Relaxed structures: P-4m2 AlInP2(100) [zincblende (110)] on P63mc CdS(11-20)

6 cells of AlInP2(100) on 3 of CdS(11-20), with [011] along [1-100]; the film is strained by +3.6% and +3.1% in the plane and −1.8% along its normal. The learned potential PET-MAD placed the film on the substrate, for up to three pairs of terminations. DFT then relaxed up to 6 Å on each side of the interface, with the rest of the substrate held and the rest of the film rigid, and the same atoms of each slab alone.

The interface (30 Al, 54 Cd, 30 In, 60 P and 54 S atoms), relaxed in r2SCAN+rVV10:
228
Lattice="0 7.1867 0 -20.2823 0 0 0 0 50.4" pbc="T T F"
S -19.54 2.268 6.977
S -12.779 2.268 6.977
S -6.018 2.268 6.977
S -16.159 4.918 6.981
S -9.399 4.918 6.981
S -2.638 4.918 6.981
Cd -17.235 2.802 7.595
Cd -10.474 2.802 7.595
Cd -3.713 2.802 7.595
Cd -13.854 4.382 7.595
Cd -7.093 4.382 7.595
Cd -0.332 4.382 7.595
Cd -13.53 1.165 9.098
Cd -6.769 1.165 9.098
Cd -0.008 1.165 9.098
Cd -16.911 6.02 9.102
Cd -10.15 6.02 9.102
Cd -3.39 6.02 9.102
S -16.096 1.238 9.199
S -9.335 1.238 9.199
S -2.574 1.238 9.199
S -19.477 5.948 9.198
S -12.716 5.948 9.198
S -5.955 5.948 9.198
S -19.473 2.373 11.22
S -12.713 2.373 11.22
S -5.952 2.373 11.22
S -16.093 4.813 11.221
S -9.332 4.813 11.221
S -2.571 4.813 11.221
Cd -16.926 2.417 11.291
Cd -10.165 2.417 11.291
Cd -3.404 2.417 11.291
Cd -13.544 4.767 11.291
Cd -6.784 4.767 11.291
Cd -0.023 4.767 11.291
Cd -20.28 1.198 13.317
S -16.059 1.198 13.317
Cd -13.519 1.198 13.317
S -9.299 1.198 13.317
Cd -6.758 1.198 13.317
S -2.538 1.198 13.317
S -19.44 5.989 13.317
Cd -16.899 5.989 13.317
S -12.679 5.989 13.317
Cd -10.138 5.989 13.317
S -5.918 5.989 13.317
Cd -3.378 5.989 13.317
S -19.44 2.396 15.392
Cd -16.899 2.396 15.392
S -12.679 2.396 15.392
Cd -10.138 2.396 15.392
S -5.918 2.396 15.392
Cd -3.378 2.396 15.392
Cd -20.28 4.791 15.392
S -16.059 4.791 15.392
Cd -13.519 4.791 15.392
S -9.299 4.791 15.392
Cd -6.758 4.791 15.392
S -2.538 4.791 15.392
Cd -20.28 1.198 17.466
S -16.059 1.198 17.466
Cd -13.519 1.198 17.466
S -9.299 1.198 17.466
Cd -6.758 1.198 17.466
S -2.538 1.198 17.466
S -19.44 5.989 17.466
Cd -16.899 5.989 17.466
S -12.679 5.989 17.466
Cd -10.138 5.989 17.466
S -5.918 5.989 17.466
Cd -3.378 5.989 17.466
S -15.962 4.493 19.312
Cd -0.117 4.476 19.266
Cd -10.178 2.555 19.424
Cd -3.413 2.491 19.477
S -5.934 2.652 19.452
Cd -13.429 4.674 19.495
Cd -16.965 2.17 19.624
S -12.697 2.254 19.614
S -9.295 4.931 19.603
S -2.584 4.905 19.613
S -19.486 2.137 19.687
Cd -6.745 5.051 19.67
S -19.307 5.543 21.241
Cd -16.768 5.587 21.353
S -9.265 1.499 21.475
S -5.898 6.632 21.477
S -16.137 0.856 21.624
S -2.402 1.486 21.562
S -12.66 5.794 21.612
Cd -10.147 6.245 21.588
Cd -3.406 6.358 21.605
Cd -0.028 0.652 21.694
Cd -13.607 0.972 21.666
Cd -6.762 1.891 21.738
Cd -20.036 4.428 23.303
S -5.989 3.579 23.589
S -2.35 5.054 23.627
Cd -10.086 1.864 23.837
S -12.704 2.082 23.799
Cd -3.266 2.576 23.813
Cd -13.483 4.605 23.759
S -16.089 4.704 23.757
Cd -6.624 6.12 23.876
Cd -17.017 0.063 23.99
S -9.223 6.484 23.965
S -19.541 0.203 24.171
P -5.851 0.64 25.633
Al -6.77 2.884 25.618
Al -16.832 3.553 25.63
P -19.259 3.742 25.576
P -2.285 5.883 25.64
Al -3.446 0.881 25.721
Al -13.436 0.986 25.705
P -15.827 1.333 25.728
P -9.162 3.274 25.663
P -12.507 5.907 25.665
Al -10.116 5.514 25.785
Al -20.117 5.994 25.883
In -20.244 2.249 27.492
P -5.935 4.209 27.516
In -3.367 4.382 27.519
P -16.035 4.585 27.625
In -13.455 4.555 27.614
In -16.767 7.067 27.635
In -10.067 1.999 27.66
P -2.517 1.961 27.655
P -12.64 2.086 27.654
P -9.312 6.711 27.685
In -6.747 6.671 27.665
P -19.345 7.039 27.795
P -19.296 3.487 29.542
P -2.394 5.784 29.492
Al -13.452 0.934 29.593
P -5.75 0.948 29.553
Al -3.308 0.863 29.61
P -15.878 1.128 29.642
Al -6.672 3.219 29.581
Al -16.846 3.379 29.559
P -9.116 3.394 29.589
Al -10.095 5.645 29.636
Al -20.227 5.734 29.6
P -12.528 5.848 29.607
P -12.66 2.029 31.551
P -2.519 2.029 31.551
In -20.216 2.095 31.551
In -10.075 2.095 31.551
P -16.04 4.425 31.551
P -5.899 4.425 31.551
In -13.456 4.491 31.551
In -3.314 4.491 31.551
P -19.421 6.82 31.551
P -9.28 6.82 31.551
In -16.836 6.886 31.551
In -6.695 6.886 31.551
Al -13.45 0.9 33.514
Al -3.308 0.9 33.514
P -15.887 1.036 33.514
P -5.746 1.036 33.514
Al -16.83 3.295 33.514
Al -6.689 3.295 33.514
P -19.268 3.431 33.514
P -9.127 3.431 33.514
Al -20.21 5.691 33.514
Al -10.069 5.691 33.514
P -12.507 5.827 33.514
P -2.366 5.827 33.514
P -12.66 2.029 35.477
P -2.519 2.029 35.477
In -20.216 2.095 35.477
In -10.075 2.095 35.477
P -16.04 4.425 35.477
P -5.899 4.425 35.477
In -13.456 4.491 35.477
In -3.314 4.491 35.477
P -19.421 6.82 35.477
P -9.28 6.82 35.477
In -16.836 6.886 35.477
In -6.695 6.886 35.477
Al -13.45 0.9 37.44
Al -3.308 0.9 37.44
P -15.887 1.036 37.44
P -5.746 1.036 37.44
Al -16.83 3.295 37.44
Al -6.689 3.295 37.44
P -19.268 3.431 37.44
P -9.127 3.431 37.44
Al -20.21 5.691 37.44
Al -10.069 5.691 37.44
P -12.507 5.827 37.44
P -2.366 5.827 37.44
P -12.674 1.998 39.412
P -2.532 1.998 39.412
In -20.219 2.081 39.375
In -10.077 2.081 39.375
P -16.054 4.393 39.412
P -5.913 4.393 39.412
In -13.458 4.476 39.375
In -3.317 4.476 39.375
P -19.434 6.789 39.412
P -9.293 6.789 39.412
In -16.838 6.872 39.375
In -6.697 6.872 39.375
Al -13.462 0.874 41.418
Al -3.321 0.874 41.418
P -15.897 1.018 41.4
P -5.756 1.018 41.4
Al -16.842 3.27 41.418
Al -6.701 3.27 41.418
P -19.278 3.414 41.4
P -9.137 3.414 41.4
Al -20.223 5.665 41.418
Al -10.081 5.665 41.418
P -12.517 5.809 41.4
P -2.376 5.809 41.4
In -10.317 1.746 42.879
In -0.176 1.746 42.879
In -13.697 4.142 42.879
In -3.556 4.142 42.879
In -17.078 6.537 42.879
In -6.936 6.537 42.879
P -12.753 1.889 43.438
P -2.611 1.889 43.438
P -16.133 4.285 43.438
P -5.992 4.285 43.438
P -19.514 6.68 43.438
P -9.372 6.68 43.438

The strained slab of P-4m2 AlInP2(100) [zincblende (110)] alone (30 Al, 30 In and 60 P atoms), relaxed in r2SCAN+rVV10:
120
Lattice="0 7.1867 0 -20.2823 0 0 0 0 32" pbc="T T F"
P -15.937 0.981 7.022
P -5.795 0.98 7.025
P -19.318 3.377 7.025
P -9.175 3.376 7.027
P -12.555 5.774 7.027
P -2.414 5.772 7.025
Al -13.664 0.608 7.652
Al -3.523 0.606 7.653
Al -17.045 3.003 7.652
Al -6.903 3.002 7.653
Al -10.283 5.397 7.652
Al -0.141 5.398 7.652
In -20.21 2.104 9.069
In -10.069 2.104 9.07
In -13.449 4.5 9.07
In -3.307 4.5 9.07
In -16.829 6.896 9.067
In -6.689 6.895 9.068
P -12.645 2.052 9.203
P -2.503 2.051 9.203
P -16.024 4.449 9.201
P -5.883 4.447 9.203
P -19.405 6.843 9.203
P -9.265 6.843 9.203
P -15.907 1.025 11.105
P -5.764 1.025 11.105
P -19.285 3.42 11.105
P -9.143 3.42 11.106
P -12.525 5.817 11.106
P -2.383 5.817 11.105
Al -13.462 0.894 11.152
Al -3.32 0.894 11.152
Al -16.841 3.291 11.151
Al -6.7 3.29 11.152
Al -20.221 5.686 11.152
Al -10.081 5.685 11.152
P -12.66 2.036 13.091
P -2.518 2.036 13.091
In -20.216 2.102 13.091
In -10.075 2.102 13.091
P -16.04 4.431 13.091
P -5.899 4.431 13.091
In -13.455 4.497 13.091
In -3.314 4.497 13.091
P -19.42 6.827 13.091
P -9.279 6.827 13.091
In -16.836 6.893 13.091
In -6.694 6.893 13.091
Al -13.449 0.906 15.054
Al -3.308 0.906 15.054
P -15.887 1.042 15.054
P -5.746 1.042 15.054
Al -16.83 3.302 15.054
Al -6.688 3.302 15.054
P -19.267 3.438 15.054
P -9.126 3.438 15.054
Al -20.21 5.697 15.054
Al -10.069 5.697 15.054
P -12.507 5.833 15.054
P -2.365 5.833 15.054
P -12.66 2.036 17.017
P -2.518 2.036 17.017
In -20.216 2.102 17.017
In -10.075 2.102 17.017
P -16.04 4.431 17.017
P -5.899 4.431 17.017
In -13.455 4.497 17.017
In -3.314 4.497 17.017
P -19.42 6.827 17.017
P -9.279 6.827 17.017
In -16.836 6.893 17.017
In -6.694 6.893 17.017
Al -13.449 0.906 18.98
Al -3.308 0.906 18.98
P -15.887 1.042 18.98
P -5.746 1.042 18.98
Al -16.83 3.302 18.98
Al -6.688 3.302 18.98
P -19.267 3.438 18.98
P -9.126 3.438 18.98
Al -20.21 5.697 18.98
Al -10.069 5.697 18.98
P -12.507 5.833 18.98
P -2.365 5.833 18.98
In -20.218 2.087 20.915
In -10.077 2.087 20.915
In -13.457 4.483 20.915
In -3.316 4.483 20.915
In -16.838 6.878 20.915
In -6.697 6.878 20.915
P -12.673 2.004 20.952
P -2.532 2.004 20.952
P -16.053 4.4 20.952
P -5.912 4.4 20.952
P -19.434 6.795 20.952
P -9.293 6.795 20.952
P -15.897 1.025 22.94
P -5.756 1.025 22.94
P -19.277 3.42 22.94
P -9.136 3.42 22.94
P -12.517 5.816 22.94
P -2.375 5.816 22.94
Al -13.461 0.881 22.958
Al -3.32 0.881 22.958
Al -16.842 3.276 22.958
Al -6.701 3.276 22.958
Al -20.222 5.672 22.958
Al -10.081 5.672 22.958
In -10.316 1.752 24.419
In -0.175 1.752 24.419
In -13.697 4.148 24.419
In -3.556 4.148 24.419
In -17.077 6.544 24.419
In -6.936 6.544 24.419
P -12.752 1.896 24.978
P -2.611 1.896 24.978
P -16.133 4.291 24.978
P -5.992 4.291 24.978
P -19.513 6.687 24.978
P -9.372 6.687 24.978

The interface (30 Al, 54 Cd, 30 In, 60 P and 54 S atoms), relaxed in r2SCAN+rVV10:
228
Lattice="0 7.1867 0 -20.2823 0 0 0 0 50.4" pbc="T T F"
S -19.54 2.268 6.883
S -12.779 2.268 6.883
S -6.018 2.268 6.883
S -16.159 4.918 6.887
S -9.399 4.918 6.887
S -2.638 4.918 6.887
Cd -17.235 2.802 7.502
Cd -10.474 2.802 7.502
Cd -3.713 2.802 7.502
Cd -13.854 4.382 7.502
Cd -7.093 4.382 7.502
Cd -0.332 4.382 7.502
Cd -13.53 1.165 9.005
Cd -6.769 1.165 9.005
Cd -0.008 1.165 9.005
Cd -16.911 6.02 9.008
Cd -10.15 6.02 9.008
Cd -3.39 6.02 9.008
S -16.096 1.238 9.105
S -9.335 1.238 9.105
S -2.574 1.238 9.105
S -19.477 5.948 9.105
S -12.716 5.948 9.105
S -5.955 5.948 9.105
S -19.473 2.373 11.126
S -12.713 2.373 11.126
S -5.952 2.373 11.126
S -16.093 4.813 11.128
S -9.332 4.813 11.128
S -2.571 4.813 11.128
Cd -16.926 2.417 11.198
Cd -10.165 2.417 11.198
Cd -3.404 2.417 11.198
Cd -13.544 4.767 11.198
Cd -6.784 4.767 11.198
Cd -0.023 4.767 11.198
Cd -20.28 1.198 13.224
S -16.059 1.198 13.224
Cd -13.519 1.198 13.224
S -9.299 1.198 13.224
Cd -6.758 1.198 13.224
S -2.538 1.198 13.224
S -19.44 5.989 13.224
Cd -16.899 5.989 13.224
S -12.679 5.989 13.224
Cd -10.138 5.989 13.224
S -5.918 5.989 13.224
Cd -3.378 5.989 13.224
S -19.44 2.396 15.298
Cd -16.899 2.396 15.298
S -12.679 2.396 15.298
Cd -10.138 2.396 15.298
S -5.918 2.396 15.298
Cd -3.378 2.396 15.298
Cd -20.28 4.791 15.298
S -16.059 4.791 15.298
Cd -13.519 4.791 15.298
S -9.299 4.791 15.298
Cd -6.758 4.791 15.298
S -2.538 4.791 15.298
Cd -20.28 1.198 17.373
S -16.059 1.198 17.373
Cd -13.519 1.198 17.373
S -9.299 1.198 17.373
Cd -6.758 1.198 17.373
S -2.538 1.198 17.373
S -19.44 5.989 17.373
Cd -16.899 5.989 17.373
S -12.679 5.989 17.373
Cd -10.138 5.989 17.373
S -5.918 5.989 17.373
Cd -3.378 5.989 17.373
Cd -13.648 4.721 19.318
Cd -16.982 2.479 19.357
Cd -3.358 2.495 19.397
S -19.501 2.581 19.371
S -9.272 4.616 19.352
Cd -6.731 4.688 19.406
Cd -10.185 2.278 19.461
S -5.895 2.289 19.472
S -12.714 2.384 19.505
S -2.567 4.893 19.481
S -16.142 4.875 19.557
Cd -0.023 4.985 19.55
S -12.495 6.045 21.137
S -9.253 0.774 21.275
Cd -13.662 1.042 21.445
S -16.102 1.304 21.408
Cd -6.727 0.963 21.479
S -2.55 1.343 21.491
Cd -3.517 6.176 21.479
S -19.459 6.408 21.468
Cd -0.011 1.628 21.597
Cd -10.006 5.539 21.589
S -6.008 5.711 21.596
Cd -16.974 6.123 21.692
Cd -13.292 4.791 23.112
Cd -10.23 1.517 23.399
S -19.466 3.198 23.413
S -2.452 5.118 23.463
S -5.874 1.981 23.613
Cd -16.973 2.323 23.621
Cd -3.31 2.475 23.578
S -9.373 4.085 23.567
Cd -6.836 4.387 23.701
S -15.994 4.708 23.667
S -12.702 2.239 23.83
Cd -20.24 5.705 23.806
In -16.872 0.52 25.574
In -13.206 5.609 25.633
P -19.451 0.055 25.703
P -9.232 0.702 25.658
In -6.671 0.7 25.691
In -20.254 2.465 25.709
P -15.847 5.366 25.746
In -3.319 5.178 25.828
P -5.854 5.452 25.769
P -2.484 2.749 25.914
P -12.539 2.974 25.887
In -9.981 3.146 25.977
P -19.227 4.05 27.521
P -15.856 1.785 27.616
Al -16.795 4.016 27.561
Al -9.995 6.743 27.633
Al -13.447 1.678 27.679
P -5.705 1.982 27.656
Al -6.584 4.274 27.691
Al -20.179 6.319 27.687
P -2.328 6.592 27.675
P -12.399 6.71 27.734
Al -3.288 1.644 27.771
P -9 4.521 27.765
P -16.006 5.216 29.539
P -19.361 0.369 29.598
In -16.78 0.502 29.606
P -9.213 0.553 29.642
In -6.643 0.587 29.597
In -20.12 2.85 29.601
P -12.608 2.875 29.594
In -10.03 2.998 29.612
In -13.428 5.316 29.617
In -3.254 5.276 29.646
P -2.435 2.827 29.658
P -5.825 5.315 29.675
Al -13.398 1.732 31.579
Al -3.256 1.732 31.579
P -15.835 1.868 31.579
P -5.694 1.868 31.579
Al -16.778 4.128 31.579
Al -6.637 4.128 31.579
P -19.216 4.264 31.579
P -9.075 4.264 31.579
Al -20.158 6.524 31.579
Al -10.017 6.524 31.579
P -12.455 6.659 31.579
P -2.314 6.659 31.579
P -19.369 0.466 33.542
In -16.784 0.532 33.542
P -9.227 0.466 33.542
In -6.643 0.532 33.542
In -20.164 2.928 33.542
P -12.608 2.862 33.542
In -10.023 2.928 33.542
P -2.467 2.862 33.542
P -15.988 5.257 33.542
In -13.404 5.323 33.542
P -5.847 5.257 33.542
In -3.262 5.323 33.542
Al -13.398 1.732 35.505
Al -3.256 1.732 35.505
P -15.835 1.868 35.505
P -5.694 1.868 35.505
Al -16.778 4.128 35.505
Al -6.637 4.128 35.505
P -19.216 4.264 35.505
P -9.075 4.264 35.505
Al -20.158 6.524 35.505
Al -10.017 6.524 35.505
P -12.455 6.659 35.505
P -2.314 6.659 35.505
P -19.369 0.466 37.468
In -16.784 0.532 37.468
P -9.227 0.466 37.468
In -6.643 0.532 37.468
In -20.164 2.928 37.468
P -12.608 2.862 37.468
In -10.023 2.928 37.468
P -2.467 2.862 37.468
P -15.988 5.257 37.468
In -13.404 5.323 37.468
P -5.847 5.257 37.468
In -3.262 5.323 37.468
Al -13.409 1.721 39.407
Al -3.268 1.721 39.407
Al -16.79 4.116 39.407
Al -6.648 4.116 39.407
Al -20.17 6.512 39.407
Al -10.029 6.512 39.407
P -15.855 1.849 39.456
P -5.714 1.849 39.456
P -19.235 4.245 39.456
P -9.094 4.245 39.456
P -12.474 6.641 39.456
P -2.333 6.641 39.456
P -19.355 0.482 41.359
P -9.213 0.482 41.359
P -12.594 2.878 41.359
P -2.453 2.878 41.359
P -15.974 5.273 41.359
P -5.833 5.273 41.359
In -16.779 0.535 41.493
In -6.637 0.535 41.493
In -20.159 2.93 41.493
In -10.018 2.93 41.493
In -13.398 5.326 41.493
In -3.257 5.326 41.493
Al -13.614 1.431 42.909
Al -3.472 1.431 42.909
Al -16.994 3.826 42.909
Al -6.853 3.826 42.909
Al -10.233 6.222 42.909
Al -0.092 6.222 42.909
P -15.886 1.804 43.536
P -5.745 1.804 43.536
P -19.267 4.199 43.536
P -9.125 4.199 43.536
P -12.506 6.595 43.536
P -2.365 6.595 43.536

The strained slab of P-4m2 AlInP2(100) [zincblende (110)] alone (30 Al, 30 In and 60 P atoms), relaxed in r2SCAN+rVV10:
120
Lattice="0 7.1867 0 -20.2823 0 0 0 0 32" pbc="T T F"
P -19.453 0.347 7.024
P -9.312 0.347 7.024
P -12.692 2.743 7.024
P -2.551 2.743 7.024
P -16.072 5.138 7.024
P -5.931 5.138 7.024
In -17.013 0.208 7.573
In -6.872 0.208 7.573
In -10.252 2.603 7.573
In -0.111 2.603 7.573
In -13.633 4.999 7.573
In -3.491 4.999 7.573
Al -13.398 1.741 9.042
Al -3.257 1.741 9.042
Al -16.779 4.136 9.042
Al -6.638 4.136 9.042
Al -20.159 6.532 9.042
Al -10.018 6.532 9.042
P -15.839 1.876 9.06
P -5.698 1.876 9.06
P -19.22 4.271 9.06
P -9.079 4.271 9.06
P -12.459 6.667 9.06
P -2.318 6.667 9.06
P -19.375 0.449 11.052
P -9.234 0.449 11.052
In -16.782 0.531 11.07
In -6.641 0.531 11.07
P -12.614 2.845 11.052
P -2.473 2.845 11.052
In -20.163 2.927 11.07
In -10.021 2.927 11.07
P -15.995 5.241 11.052
P -5.854 5.241 11.052
In -13.402 5.322 11.07
In -3.261 5.322 11.07
Al -13.396 1.74 13.021
Al -3.255 1.74 13.021
P -15.834 1.876 13.021
P -5.693 1.876 13.021
Al -16.776 4.136 13.021
Al -6.635 4.136 13.021
P -19.214 4.272 13.021
P -9.073 4.272 13.021
Al -20.157 6.532 13.021
Al -10.015 6.532 13.021
P -12.453 6.667 13.021
P -2.312 6.667 13.021
P -19.367 0.474 14.984
In -16.782 0.54 14.984
P -9.226 0.474 14.984
In -6.641 0.54 14.984
In -20.163 2.936 14.984
P -12.606 2.87 14.984
In -10.022 2.936 14.984
P -2.465 2.87 14.984
P -15.987 5.265 14.984
In -13.402 5.331 14.984
P -5.846 5.265 14.984
In -3.261 5.331 14.984
Al -13.396 1.74 16.947
Al -3.255 1.74 16.947
P -15.834 1.876 16.947
P -5.693 1.876 16.947
Al -16.776 4.136 16.947
Al -6.635 4.136 16.947
P -19.214 4.272 16.947
P -9.073 4.272 16.947
Al -20.157 6.532 16.947
Al -10.015 6.532 16.947
P -12.453 6.667 16.947
P -2.312 6.667 16.947
P -19.367 0.474 18.91
In -16.782 0.54 18.91
P -9.226 0.474 18.91
In -6.641 0.54 18.91
In -20.163 2.936 18.91
P -12.606 2.87 18.91
In -10.022 2.936 18.91
P -2.465 2.87 18.91
P -15.987 5.265 18.91
In -13.402 5.331 18.91
P -5.846 5.265 18.91
In -3.261 5.331 18.91
Al -13.408 1.728 20.849
Al -3.266 1.728 20.849
Al -16.788 4.124 20.849
Al -6.647 4.124 20.849
Al -20.168 6.52 20.849
Al -10.027 6.52 20.849
P -15.853 1.857 20.898
P -5.712 1.857 20.898
P -19.233 4.253 20.898
P -9.092 4.253 20.898
P -12.473 6.649 20.898
P -2.332 6.649 20.898
P -19.353 0.49 22.8
P -9.212 0.49 22.8
P -12.592 2.886 22.8
P -2.451 2.886 22.8
P -15.973 5.281 22.8
P -5.831 5.281 22.8
In -16.777 0.543 22.934
In -6.636 0.543 22.934
In -20.157 2.938 22.934
In -10.016 2.938 22.934
In -13.397 5.334 22.934
In -3.256 5.334 22.934
Al -13.612 1.438 24.351
Al -3.471 1.438 24.351
Al -16.992 3.834 24.351
Al -6.851 3.834 24.351
Al -10.232 6.23 24.351
Al -0.09 6.23 24.351
P -15.885 1.812 24.978
P -5.743 1.812 24.978
P -19.265 4.207 24.978
P -9.124 4.207 24.978
P -12.504 6.603 24.978
P -2.363 6.603 24.978
